Relaxed structures from a DFT study of the intrinsic stacking fault on (111) in a random zinc-blende ZnSe0.25S0.75 alloy

They can include metastable forms and reference structures, such as a clean host or a free molecule. Learned potentials proposed many of the starting structures, and made any amorphous part.

The alloy (54 S, 18 Se and 72 Zn atoms), relaxed in r2SCAN:
144
Lattice="11.5774 -6.6842 0 0 13.3684 0 1.9296 1.114 18.926" pbc="T T T"
Zn 7.722 4.421 0.303
Zn 5.787 7.704 0.336
Zn 9.651 7.714 0.308
Zn 1.917 1.136 0.411
Zn 9.714 1.143 0.419
Zn 5.713 1.165 0.429
Zn 11.587 4.445 0.377
Zn 0.077 4.511 0.447
Zn 3.873 4.466 0.411
Zn 1.951 7.799 0.355
Zn 3.773 11.184 0.419
Zn 7.707 -2.227 0.497
Se 7.709 4.399 2.738
S 11.627 4.435 2.721
S 1.91 7.783 2.696
Se 9.68 7.82 2.741
S 7.712 -2.189 2.821
S 11.6 -2.187 2.788
S 1.955 1.133 2.759
S 5.757 1.108 2.773
S 9.652 1.089 2.754
S 3.835 4.439 2.765
Se 5.775 7.789 2.763
S 3.831 11.18 2.755
Zn 5.764 -1.102 3.544
Zn 11.578 2.21 3.46
Zn 9.72 5.518 3.511
Zn 1.949 5.594 3.549
Zn 3.765 8.957 3.471
Zn 1.92 12.288 3.533
Zn 11.664 -4.401 3.559
Zn 9.66 -1.107 3.562
Zn 7.715 2.118 3.58
Zn 3.861 2.232 3.574
Zn 5.725 5.512 3.625
Zn 7.722 8.982 3.621
S 11.6 -4.43 5.905
S 5.807 -1.08 5.891
S 9.631 -1.124 5.911
S 3.863 2.235 5.928
S 7.686 2.185 5.934
Se 11.564 2.19 5.899
S 1.951 5.538 5.898
Se 9.629 5.583 5.932
Se 3.866 8.907 5.905
S 1.943 12.32 5.879
S 5.772 5.53 5.959
S 7.731 8.949 5.961
Zn 11.579 -2.209 6.631
Zn 3.87 11.232 6.631
Zn 7.703 -2.198 6.715
Zn 5.767 1.109 6.721
Zn 1.931 1.15 6.702
Zn 3.847 4.441 6.735
Zn 7.659 4.385 6.742
Zn 11.657 4.488 6.69
Zn 5.862 7.748 6.715
Zn 9.672 7.888 6.724
Zn 9.572 1.065 6.754
Zn 1.93 7.702 6.766
S 7.716 -2.202 9.067
Se 11.576 -2.217 9.072
S 5.801 1.135 9.074
S 9.619 1.111 9.098
S 1.936 1.151 9.051
S 3.876 4.447 9.086
S 7.68 4.441 9.089
Se 11.559 4.451 9.113
S 1.93 7.755 9.1
S 5.813 7.758 9.056
S 9.632 7.806 9.07
Se 3.902 11.156 9.059
Zn 3.869 2.223 9.843
Zn 3.874 8.836 9.803
Zn 7.707 8.935 9.786
Zn 11.564 -4.516 9.868
Zn 5.861 -1.055 9.907
Zn 9.589 -1.083 9.903
Zn 11.577 2.14 9.9
Zn 7.717 2.237 9.87
Zn 2.002 5.572 9.91
Zn 5.784 5.561 9.869
Zn 9.547 5.606 9.873
Zn 1.949 12.337 9.859
S 11.582 -4.444 12.201
S 9.656 -1.085 12.243
S 3.881 2.222 12.185
S 7.732 2.228 12.211
S 11.538 2.2 12.242
S 5.778 5.542 12.218
S 1.936 5.551 12.242
S 9.599 5.56 12.221
Se 3.848 8.877 12.241
Se 7.725 8.916 12.221
S 5.828 -1.063 12.25
Se 1.936 12.28 12.277
Zn 1.955 3.314 12.928
Zn 5.798 3.326 12.934
Zn 9.714 -3.294 13.006
Zn 7.743 0.029 13.019
Zn 11.593 -0.008 13.006
Zn 9.637 3.348 13.002
Zn 7.686 6.616 13.049
Zn 11.482 6.729 12.975
Zn 3.939 0.054 13.068
Zn 3.864 6.584 13.073
Zn 1.846 9.977 13.072
Zn 5.778 10.112 13.063
S 9.623 -3.321 15.344
S 11.578 0.03 15.346
S 3.908 -0.037 15.41
S 7.721 0.004 15.355
Se 1.935 3.346 15.367
Se 5.803 3.335 15.377
S 9.654 3.341 15.354
S 3.853 6.7 15.41
S 7.694 6.692 15.388
Se 11.559 6.668 15.402
S 1.933 9.992 15.412
S 5.775 10.028 15.395
Zn 7.707 -2.211 16.081
Zn 11.502 -2.173 16.106
Zn 9.641 1.119 16.085
Zn 5.811 1.048 16.224
Zn 2.011 1.065 16.212
Zn 11.582 4.36 16.193
Zn 7.785 4.488 16.186
Zn 1.921 7.782 16.183
Zn 5.778 7.802 16.156
Zn 9.575 7.853 16.159
Zn 3.853 11.117 16.174
Zn 3.868 4.531 16.253
Se 7.682 -2.233 18.519
Se 11.605 -2.215 18.532
S 1.97 1.086 18.545
Se 9.636 1.15 18.527
S 11.603 4.448 18.531
S 7.7 4.469 18.525
S 1.956 7.81 18.531
S 5.774 7.769 18.505
S 9.641 7.758 18.488
S 3.845 11.133 18.523
S 5.756 1.133 18.561
S 3.881 4.472 18.586

The alloy (54 S, 18 Se and 72 Zn atoms), relaxed in r2SCAN:
144
Lattice="11.5774 -6.6842 0 0 13.3684 0 -1.9296 1.114 18.9253" pbc="T T T"
Zn 7.721 4.424 0.303
Zn 5.783 7.707 0.33
Zn 9.653 7.718 0.305
Zn 1.913 1.134 0.419
Zn 9.717 1.142 0.415
Zn 5.707 1.163 0.424
Zn 0.078 4.509 0.446
Zn 3.869 4.464 0.412
Zn 1.953 7.798 0.365
Zn 0.012 11.129 0.378
Zn 3.77 11.181 0.416
Zn 7.704 -2.222 0.505
Se 9.69 -5.542 2.737
S 9.659 1.084 2.749
Se 7.711 4.401 2.738
S 1.917 7.782 2.709
S 0.058 11.12 2.721
S 3.829 -2.191 2.752
S 7.709 -2.183 2.831
S 1.951 1.133 2.768
S 5.75 1.103 2.767
S 3.828 4.437 2.765
S 0.026 4.493 2.786
Se 5.765 7.795 2.755
Zn 1.93 -1.081 3.543
Zn 9.728 5.524 3.499
Zn 0.003 8.894 3.458
Zn 3.766 8.966 3.493
Zn 7.721 -4.393 3.599
Zn 5.749 -1.104 3.553
Zn 9.673 -1.112 3.564
Zn 7.713 2.107 3.555
Zn 3.86 2.231 3.577
Zn 0.09 2.291 3.583
Zn 5.717 5.517 3.607
Zn 1.942 5.59 3.561
S 7.729 -4.439 5.934
S 5.779 -1.087 5.902
S 9.652 -1.137 5.912
S 1.969 -1.045 5.891
S 3.862 2.235 5.93
S 7.681 2.162 5.904
S 0.032 2.266 5.935
S 1.936 5.531 5.913
S 5.754 5.539 5.938
Se 9.643 5.59 5.918
Se -0.017 8.877 5.895
Se 3.87 8.929 5.934
Zn 7.699 -2.211 6.636
Zn 7.652 4.376 6.646
Zn 9.671 -5.471 6.721
Zn 3.863 -2.131 6.74
Zn 1.938 1.147 6.724
Zn 5.763 1.106 6.723
Zn 9.565 1.056 6.737
Zn 3.843 4.441 6.731
Zn 0.004 4.472 6.723
Zn 5.865 7.749 6.725
Zn 0.099 11.182 6.669
Zn 1.933 7.702 6.753
S 9.662 -5.521 9.066
S 3.864 -2.194 9.083
Se 7.712 -2.218 9.076
S 1.95 1.14 9.077
S 5.765 1.117 9.077
S 9.631 1.082 9.079
Se 7.676 4.436 9.082
S 0.021 4.458 9.077
S 3.823 4.452 9.08
S 1.941 7.751 9.081
S 5.781 7.78 9.07
Se 0.063 11.145 9.088
Zn 0.019 2.235 9.845
Zn 9.655 5.643 9.818
Zn 0 8.826 9.818
Zn 3.854 8.929 9.769
Zn 5.736 -1.069 9.906
Zn 9.718 -1.103 9.895
Zn 2.012 -1.045 9.924
Zn 7.71 2.143 9.908
Zn 3.867 2.246 9.859
Zn 1.925 5.555 9.883
Zn 5.688 5.593 9.894
Zn 7.702 8.85 9.871
S 7.719 -4.441 12.203
S 5.798 -1.077 12.246
S 9.655 -1.13 12.231
S 0.023 2.224 12.186
S 3.876 2.231 12.203
S 7.679 2.201 12.246
S 1.921 5.537 12.227
S 5.74 5.558 12.233
Se 9.646 5.592 12.249
Se 3.868 8.916 12.211
S 1.968 -1.06 12.261
Se -0.017 8.871 12.252
Zn 9.671 -3.367 12.922
Zn 1.942 3.321 12.939
Zn 5.851 -3.289 13.004
Zn 3.884 0.035 13.022
Zn 7.738 -0.008 13.007
Zn 5.778 3.346 13.008
Zn 7.627 6.729 12.974
Zn 0.067 0.051 13.059
Zn 9.562 3.298 13.073
Zn 0.005 6.578 13.077
Zn 3.827 6.619 13.052
Zn 1.921 10.109 13.059
S 5.764 -3.318 15.343
S 7.722 0.032 15.347
Se 9.653 -3.336 15.362
S 3.863 0.007 15.356
Se 1.948 3.332 15.38
S 5.796 3.341 15.358
S 9.651 3.308 15.413
S -0.004 6.696 15.413
S 3.837 6.693 15.391
Se 7.701 6.668 15.401
S 1.918 10.026 15.392
S 0.045 13.329 15.403
Zn 3.848 -2.209 16.079
Zn 7.643 -2.171 16.105
Zn 5.783 1.118 16.087
Zn 9.731 -5.617 16.209
Zn 1.947 1.044 16.222
Zn 9.644 1.098 16.184
Zn 7.725 4.362 16.195
Zn 3.928 4.489 16.189
Zn 1.919 7.802 16.156
Zn 5.719 7.856 16.159
Zn -0.004 11.115 16.172
Zn 0.01 4.527 16.253
Se 7.741 -2.21 18.532
S 9.678 1.126 18.533
Se 5.777 1.153 18.528
S 7.744 4.449 18.533
S 3.84 4.47 18.527
S 1.912 7.767 18.504
S 5.782 7.761 18.488
S -0.016 11.128 18.521
Se 3.823 11.139 18.518
S -1.891 14.454 18.542
S 1.89 1.131 18.56
S 0.021 4.467 18.586

The alloy (54 S, 18 Se and 72 Zn atoms), relaxed in r2SCAN:
144
Lattice="11.5774 -6.6842 0 0 13.3684 0 0 -2.2281 18.9248" pbc="T T T"
Zn 7.722 4.425 0.303
Zn 5.785 7.702 0.329
Zn 9.652 7.714 0.314
Zn 3.77 -2.182 0.421
Zn 1.915 1.129 0.418
Zn 9.716 1.14 0.421
Zn 5.71 1.158 0.428
Zn 0.075 4.508 0.437
Zn 3.874 4.464 0.414
Zn 1.952 7.798 0.363
Zn 0.014 11.134 0.374
Zn 7.701 -2.223 0.499
Se 9.684 -5.549 2.749
Se 7.709 4.408 2.737
S 1.915 7.784 2.705
S 0.059 11.129 2.716
S 3.829 -2.178 2.759
S 7.703 -2.181 2.824
S 1.953 1.122 2.767
S 5.752 1.096 2.771
S 9.656 1.083 2.757
S 3.838 4.438 2.768
S 0.021 4.493 2.775
Se 5.771 7.789 2.754
Zn 0.002 8.909 3.447
Zn 9.728 5.512 3.514
Zn 1.941 5.584 3.543
Zn 3.774 8.972 3.466
Zn 7.715 -4.382 3.602
Zn 1.924 -1.087 3.571
Zn 5.755 -1.107 3.575
Zn 9.664 -1.121 3.562
Zn 7.706 2.119 3.552
Zn 3.859 2.227 3.567
Zn 0.095 2.29 3.562
Zn 5.726 5.518 3.631
S 7.723 -4.417 5.936
S 9.635 -1.152 5.911
S 1.954 -1.063 5.928
S 5.791 -1.093 5.931
S 3.855 2.226 5.917
S 7.661 2.186 5.899
Se 11.562 2.222 5.881
S 0.043 2.266 5.908
S 1.933 5.519 5.891
Se 9.646 5.568 5.936
Se 3.89 8.938 5.899
S 5.772 5.543 5.968
Zn 9.673 -5.47 6.648
Zn 7.701 -2.214 6.729
Zn 11.573 -2.218 6.707
Zn 1.933 1.145 6.725
Zn 5.757 1.111 6.718
Zn 9.56 1.062 6.653
Zn 3.844 4.432 6.708
Zn 7.662 4.378 6.727
Zn 1.946 7.71 6.659
Zn 5.866 7.769 6.732
Zn 3.867 -2.144 6.751
Zn 0.085 11.181 6.768
S 3.861 4.422 9.05
Se 9.655 -5.552 9.086
S 3.882 -2.193 9.095
S 7.699 -2.22 9.082
S 11.573 -2.248 9.059
S 1.952 1.115 9.078
S 5.749 1.114 9.071
Se 9.598 1.103 9.085
S 7.688 4.433 9.072
Se 1.976 7.786 9.08
S 5.808 7.809 9.079
S 0.029 11.175 9.098
Zn 1.931 5.481 9.834
Zn 5.77 5.576 9.786
Zn 0.006 8.971 9.838
Zn 7.669 -4.412 9.903
Zn 9.649 -1.195 9.899
Zn 1.954 -1.103 9.866
Zn 5.802 -1.088 9.864
Zn 3.854 2.226 9.865
Zn 0.08 2.255 9.893
Zn 7.608 2.251 9.902
Zn 9.626 5.503 9.851
Zn 3.942 8.966 9.889
S 7.726 -4.42 12.243
S 1.954 -1.114 12.2
S 5.808 -1.109 12.207
S 9.612 -1.143 12.24
S 0.009 2.217 12.23
S 3.852 2.199 12.215
S 7.669 2.214 12.237
Se 5.793 5.569 12.222
S 9.646 5.584 12.191
S 3.898 8.962 12.239
Se 1.915 5.525 12.262
Se 0 8.929 12.263
Zn 0.017 -0.022 12.919
Zn 3.875 -0.014 12.938
Zn 9.667 -3.35 13.004
Zn 5.809 -3.31 13.014
Zn 7.712 0.001 13.01
Zn 9.556 3.389 12.973
Zn 7.781 6.736 13
Zn 11.491 -0.05 13.08
Zn 1.937 3.231 13.082
Zn 5.755 3.272 13.057
Zn 3.849 6.772 13.061
Zn 2.004 10.075 13.056
S 9.65 -3.311 15.345
S 7.691 6.709 15.34
S 5.791 -3.336 15.351
Se 0.003 0.009 15.36
Se 3.878 -0.005 15.38
S 7.727 -0.001 15.359
Se 9.631 3.327 15.4
S 1.925 3.353 15.416
S 5.766 3.35 15.394
S 0.003 6.65 15.418
S 3.846 6.687 15.393
S 1.976 9.988 15.401
Zn 9.57 -5.514 16.105
Zn 7.711 -2.225 16.084
Zn 5.776 7.818 16.08
Zn 3.878 -2.296 16.218
Zn 11.571 -2.244 16.184
Zn 9.654 1.021 16.197
Zn 5.858 1.146 16.192
Zn 3.848 4.461 16.157
Zn 7.649 4.515 16.156
Zn 1.925 7.776 16.174
Zn 0.083 11.096 16.205
Zn 1.939 1.184 16.256
Se 9.668 -5.558 18.532
Se 7.707 -2.191 18.525
S 5.772 1.124 18.53
S 9.675 1.106 18.536
S 3.842 4.424 18.504
S 7.713 4.418 18.485
S 0.028 4.468 18.532
S 1.916 7.788 18.523
Se 5.749 7.794 18.519
S 0.038 11.114 18.539
S 3.823 -2.211 18.555
S 1.953 1.123 18.589

The alloy (54 S, 18 Se and 72 Zn atoms), relaxed in r2SCAN:
144
Lattice="11.5774 -6.6842 0 0 13.3684 0 -1.9296 1.114 18.9244" pbc="T T T"
Zn 7.725 4.425 0.314
Zn 5.786 7.7 0.328
Zn 9.653 7.717 0.311
Zn 1.917 1.134 0.407
Zn 9.715 1.141 0.408
Zn 5.707 1.157 0.429
Zn 0.078 4.513 0.447
Zn 3.872 4.465 0.419
Zn 1.955 7.796 0.356
Zn 0.012 11.133 0.375
Zn 3.771 11.182 0.424
Zn 7.703 -2.223 0.507
Se 9.685 -5.54 2.744
S 9.652 1.086 2.742
Se 7.713 4.406 2.75
S 1.916 7.78 2.698
S 0.051 11.128 2.719
S 3.83 -2.187 2.762
S 7.708 -2.183 2.833
S 1.957 1.132 2.755
S 5.748 1.094 2.771
S 3.832 4.438 2.774
S 0.023 4.498 2.788
Se 5.769 7.784 2.753
Zn 0 8.897 3.431
Zn 1.923 -1.077 3.537
Zn 7.705 2.11 3.547
Zn 9.727 5.53 3.514
Zn 3.771 8.961 3.469
Zn 7.712 -4.389 3.597
Zn 5.757 -1.109 3.569
Zn 9.666 -1.106 3.56
Zn 3.86 2.228 3.571
Zn 0.099 2.289 3.558
Zn 5.722 5.514 3.625
Zn 1.942 5.59 3.557
S 7.723 -4.432 5.927
S 5.79 -1.089 5.921
S 9.638 -1.121 5.906
S 1.957 -1.04 5.881
S 3.862 2.226 5.919
S 7.657 2.166 5.89
S 0.044 2.262 5.9
S 1.936 5.534 5.907
Se 9.649 5.601 5.934
Se -0.008 8.875 5.859
Se 3.876 8.909 5.9
S 5.767 5.532 5.956
Zn 9.672 -3.347 6.625
Zn 9.549 3.279 6.642
Zn 1.917 10.134 6.649
Zn 5.853 -3.282 6.719
Zn 3.879 0.016 6.717
Zn 7.721 -0.02 6.723
Zn 0.08 0.069 6.721
Zn 1.955 3.337 6.715
Zn 5.783 3.311 6.714
Zn 0.008 6.586 6.717
Zn 3.838 6.606 6.734
Zn 7.631 6.735 6.721
S 5.801 -3.319 9.061
Se 9.66 -3.343 9.065
S 0.042 0.034 9.062
S 3.877 0.017 9.074
S 7.697 -0.006 9.078
S 1.969 3.345 9.068
S 5.77 3.333 9.065
Se 9.595 3.327 9.065
S 0.016 6.633 9.061
S 3.86 6.641 9.074
S 7.666 6.695 9.07
Se 1.94 10.06 9.07
Zn 9.653 5.66 9.783
Zn -0.006 8.83 9.834
Zn 3.928 8.866 9.794
Zn 5.783 -1.117 9.871
Zn 1.946 -1.026 9.916
Zn 9.64 -1.044 9.887
Zn 0.086 2.215 9.874
Zn 3.873 2.229 9.854
Zn 7.622 2.187 9.907
Zn 5.776 5.539 9.862
Zn 1.936 5.555 9.875
Zn 7.655 8.891 9.871
S 7.715 -4.431 12.206
S 5.801 -1.089 12.223
S 9.639 -1.112 12.228
S 0.033 2.226 12.211
S 3.876 2.228 12.204
S 7.662 2.21 12.249
S 1.924 5.537 12.223
S 5.76 5.545 12.212
Se 9.654 5.596 12.224
Se 3.882 8.902 12.235
S 1.956 -1.062 12.256
Se -0.018 8.874 12.266
Zn 9.67 -3.354 12.913
Zn 5.855 -3.287 13.024
Zn 3.884 0.025 13.002
Zn 7.722 -0.001 13.008
Zn 1.951 3.324 12.951
Zn 5.77 3.347 13.023
Zn 3.843 6.602 13.048
Zn 7.635 6.731 12.961
Zn 0.065 0.05 13.071
Zn 9.553 3.306 13.067
Zn 0.003 6.577 13.072
Zn 1.926 10.105 13.058
S 3.862 0.002 15.342
S 7.715 0.035 15.346
S 5.764 -3.315 15.357
Se 9.652 -3.329 15.357
Se 1.95 3.336 15.39
S 5.792 3.343 15.368
S 9.648 3.312 15.408
S -0.006 6.696 15.408
S 3.842 6.686 15.388
Se 7.704 6.669 15.389
S 1.918 10.026 15.393
S 0.041 13.328 15.409
Zn 3.845 -2.208 16.085
Zn 7.645 -2.167 16.11
Zn 5.776 1.116 16.085
Zn 1.922 7.798 16.148
Zn 9.727 -5.611 16.205
Zn 1.95 1.041 16.215
Zn 9.641 1.101 16.176
Zn 7.724 4.366 16.194
Zn 3.927 4.49 16.205
Zn 5.722 7.852 16.156
Zn -0.005 11.113 16.173
Zn 0.008 4.53 16.255
Se 7.743 -2.21 18.536
Se 5.774 1.149 18.526
S 9.677 1.127 18.525
S 3.843 4.468 18.541
S 7.745 4.451 18.532
S 1.915 7.764 18.498
S 5.786 7.757 18.485
S -0.014 11.13 18.523
Se 3.822 11.136 18.523
S -1.891 14.457 18.538
S 1.894 1.127 18.554
S 0.023 4.472 18.588

The alloy (54 S, 18 Se and 72 Zn atoms), relaxed in r2SCAN:
144
Lattice="11.5774 -6.6842 0 0 13.3684 0 0 -2.2281 18.9246" pbc="T T T"
Zn 7.724 4.426 0.315
Zn 5.788 7.701 0.326
Zn 9.654 7.719 0.307
Zn 3.771 -2.182 0.425
Zn 1.914 1.134 0.404
Zn 9.714 1.143 0.406
Zn 5.708 1.156 0.427
Zn 0.077 4.511 0.449
Zn 3.872 4.466 0.421
Zn 1.953 7.798 0.359
Zn 0.011 11.135 0.377
Zn 7.702 -2.222 0.507
Se 9.683 -5.541 2.742
S 9.653 1.085 2.74
S 1.915 7.78 2.701
S 0.052 11.127 2.72
S 3.829 -2.184 2.763
S 7.707 -2.183 2.832
S 1.955 1.128 2.752
S 5.752 1.09 2.77
S 3.834 4.438 2.775
Se 7.713 4.405 2.752
S 0.024 4.494 2.789
Se 5.771 7.784 2.751
Zn 11.576 2.214 3.435
Zn 1.921 -1.077 3.545
Zn 7.709 2.109 3.548
Zn 9.728 5.529 3.513
Zn 3.773 8.963 3.461
Zn 7.712 -4.388 3.6
Zn 5.757 -1.113 3.574
Zn 9.666 -1.108 3.555
Zn 3.861 2.224 3.56
Zn 0.096 2.284 3.559
Zn 5.724 5.515 3.628
Zn 1.943 5.59 3.556
S 7.722 -4.427 5.93
S 5.79 -1.096 5.928
S 9.635 -1.124 5.899
S 1.951 -1.041 5.892
S 3.86 2.221 5.905
S 7.663 2.168 5.891
Se 11.566 2.199 5.864
S 0.038 2.256 5.901
S 1.937 5.536 5.906
Se 9.652 5.601 5.933
Se 3.882 8.916 5.89
S 5.769 5.536 5.959
Zn 9.671 -3.346 6.63
Zn 5.85 -3.288 6.741
Zn 3.88 0.016 6.715
Zn 7.721 -0.021 6.718
Zn 0.073 0.068 6.742
Zn 1.954 3.331 6.697
Zn 5.779 3.306 6.697
Zn 9.547 3.287 6.66
Zn 0.001 6.589 6.702
Zn 3.838 6.622 6.725
Zn 7.642 6.739 6.717
Zn 1.925 10.127 6.652
S 1.965 3.333 9.046
S 5.76 3.323 9.045
S 0 6.634 9.043
S 5.799 -3.337 9.089
Se 9.657 -3.34 9.073
S 0.032 0.037 9.087
S 3.881 0.018 9.07
S 7.698 -0.009 9.072
Se 9.593 3.34 9.088
S 3.862 6.666 9.064
S 7.686 6.704 9.064
Se 1.959 10.042 9.073
Zn 5.784 5.542 9.788
Zn 1.934 5.551 9.801
Zn 9.643 5.668 9.847
Zn 0.002 8.824 9.822
Zn 7.667 -4.48 9.9
Zn 5.788 -1.122 9.863
Zn 1.951 -1.039 9.889
Zn 9.636 -1.044 9.898
Zn 0.086 2.231 9.89
Zn 3.863 2.232 9.857
Zn 7.609 2.181 9.895
Zn 3.93 8.865 9.883
S 7.728 -4.432 12.242
S 1.954 -1.106 12.222
S 5.802 -1.117 12.21
S 9.607 -1.109 12.243
S 0.011 2.221 12.229
S 3.853 2.199 12.211
S 7.666 2.202 12.234
Se 1.91 5.543 12.241
Se 5.803 5.561 12.229
S 9.655 5.617 12.192
S 3.896 8.935 12.235
Se 0.001 8.91 12.251
Zn 0.023 -0.007 12.945
Zn 3.878 -0.011 12.95
Zn 9.559 3.399 12.933
Zn 5.805 -3.324 13.003
Zn 9.664 -3.334 12.98
Zn 7.7 0.001 13.028
Zn 7.784 6.736 13.023
Zn 2.005 10.064 13.039
Zn 11.493 -0.047 13.106
Zn 1.94 3.246 13.063
Zn 5.756 3.266 13.058
Zn 3.851 6.754 13.072
S 5.788 -3.341 15.342
S 9.648 -3.306 15.328
Se 0.003 0.013 15.378
Se 3.88 -0.004 15.389
S 7.722 -0.002 15.371
S 5.768 3.346 15.395
Se 9.633 3.33 15.371
S 1.926 3.358 15.402
S 0.004 6.649 15.433
S 3.846 6.681 15.401
S 7.692 6.708 15.355
S 1.975 9.984 15.39
Zn 9.569 -5.503 16.107
Zn 7.708 -2.231 16.08
Zn 5.775 7.818 16.084
Zn 3.876 -2.3 16.212
Zn 11.569 -2.251 16.182
Zn 9.652 1.03 16.192
Zn 5.857 1.147 16.205
Zn 3.849 4.455 16.158
Zn 7.655 4.507 16.155
Zn 1.928 7.777 16.178
Zn 0.081 11.09 16.199
Zn 1.942 1.193 16.255
Se 9.67 -5.549 18.534
Se 7.705 -2.193 18.521
S 5.772 1.127 18.542
S 9.673 1.112 18.531
S 3.843 4.423 18.504
S 7.717 4.416 18.484
S 0.028 4.467 18.529
S 1.915 7.791 18.526
Se 5.75 7.796 18.523
S 0.038 11.113 18.533
S 3.822 -2.213 18.551
S 1.953 1.131 18.588

The alloy (54 S, 18 Se and 72 Zn atoms), relaxed in r2SCAN:
144
Lattice="11.5774 -6.6842 0 0 13.3684 0 1.9296 1.114 18.925" pbc="T T T"
Zn 7.723 4.423 0.309
Zn 5.785 7.699 0.327
Zn 9.652 7.716 0.311
Zn 1.916 1.134 0.409
Zn 9.711 1.141 0.404
Zn 5.709 1.159 0.428
Zn 11.586 4.448 0.377
Zn 0.076 4.512 0.449
Zn 3.872 4.466 0.42
Zn 1.953 7.795 0.358
Zn 3.77 11.183 0.425
Zn 7.704 -2.221 0.504
S 9.65 1.087 2.738
Se 7.713 4.405 2.747
S 11.629 4.441 2.72
S 1.915 7.779 2.7
Se 9.686 7.827 2.744
S 7.713 -2.182 2.83
S 11.602 -2.187 2.789
S 1.959 1.13 2.756
S 5.753 1.097 2.771
S 3.832 4.441 2.775
Se 5.77 7.784 2.751
S 3.83 11.183 2.763
Zn 11.574 2.211 3.431
Zn 9.726 5.526 3.511
Zn 3.771 8.961 3.465
Zn 1.921 12.29 3.543
Zn 11.678 -4.398 3.557
Zn 5.761 -1.109 3.56
Zn 9.669 -1.102 3.56
Zn 7.709 2.113 3.556
Zn 3.863 2.231 3.565
Zn 5.723 5.514 3.623
Zn 1.941 5.591 3.563
Zn 7.713 8.979 3.596
S 11.621 -4.425 5.898
S 5.795 -1.089 5.909
S 9.643 -1.113 5.906
S 3.862 2.231 5.912
S 7.665 2.171 5.902
Se 11.56 2.188 5.859
S 1.931 5.538 5.915
Se 9.647 5.594 5.931
Se 3.874 8.907 5.895
S 7.722 8.934 5.926
S 1.947 12.325 5.889
S 5.767 5.531 5.954
Zn 9.673 -3.341 6.611
Zn 1.909 10.121 6.643
Zn 11.585 -0.089 6.739
Zn 3.884 0.017 6.692
Zn 7.722 -0.021 6.722
Zn 1.954 3.337 6.712
Zn 5.783 3.312 6.715
Zn 9.556 3.283 6.671
Zn 3.84 6.606 6.734
Zn 7.636 6.727 6.717
Zn 11.64 6.754 6.73
Zn 5.847 10.088 6.709
Se 9.658 -3.328 9.047
S 3.889 0.018 9.042
S 7.696 -0.011 9.078
S 11.594 -0.033 9.09
S 1.967 3.346 9.064
S 5.773 3.333 9.066
Se 9.614 3.336 9.1
S 3.869 6.638 9.074
S 7.676 6.681 9.065
S 11.588 6.724 9.073
Se 1.931 10.034 9.063
S 5.791 10.051 9.05
Zn 3.87 2.219 9.838
Zn 3.928 8.863 9.797
Zn 7.656 8.888 9.815
Zn 1.95 12.339 9.822
Zn 11.652 -4.453 9.87
Zn 5.779 -1.12 9.873
Zn 9.64 -1.044 9.897
Zn 7.63 2.182 9.895
Zn 11.577 2.153 9.921
Zn 5.787 5.543 9.866
Zn 1.943 5.557 9.872
Zn 9.636 5.661 9.867
S 11.595 -4.422 12.206
S 5.806 -1.081 12.227
S 9.659 -1.073 12.24
S 3.879 2.22 12.187
S 7.715 2.218 12.232
S 5.786 5.532 12.217
S 1.927 5.555 12.217
S 9.619 5.571 12.217
Se 3.854 8.876 12.24
Se 7.723 8.911 12.247
S 11.541 2.206 12.26
Se 1.934 12.278 12.25
Zn 1.963 3.328 12.938
Zn 9.718 -3.283 13.002
Zn 7.724 0.012 13.008
Zn 11.596 -0.006 13.014
Zn 5.789 3.321 12.952
Zn 9.632 3.352 12.995
Zn 11.497 6.744 12.972
Zn 3.932 0.048 13.062
Zn 3.865 6.578 13.054
Zn 7.694 6.607 13.053
Zn 1.854 9.983 13.074
Zn 5.774 10.108 13.08
S 9.624 -3.317 15.344
S 7.716 -0.003 15.346
S 11.579 0.032 15.349
S 3.906 -0.039 15.403
Se 5.803 3.336 15.391
S 9.652 3.344 15.351
Se 1.938 3.355 15.372
S 3.854 6.697 15.396
S 7.7 6.687 15.392
Se 11.565 6.672 15.398
S 1.936 9.994 15.413
S 5.775 10.028 15.406
Zn 7.709 -2.212 16.087
Zn 11.5 -2.17 16.11
Zn 9.634 1.118 16.073
Zn 5.778 7.796 16.15
Zn 5.809 1.043 16.22
Zn 2.015 1.07 16.209
Zn 11.582 4.363 16.188
Zn 7.788 4.486 16.197
Zn 1.927 7.783 16.179
Zn 9.58 7.855 16.156
Zn 3.853 11.118 16.18
Zn 3.87 4.537 16.26
Se 7.681 -2.232 18.525
Se 11.6 -2.211 18.536
S 1.968 1.087 18.541
Se 9.632 1.149 18.517
S 7.701 4.468 18.535
S 11.602 4.45 18.527
S 1.958 7.81 18.527
S 5.771 7.763 18.499
S 9.644 7.758 18.486
S 3.843 11.13 18.528
S 5.753 1.128 18.557
S 3.881 4.473 18.592
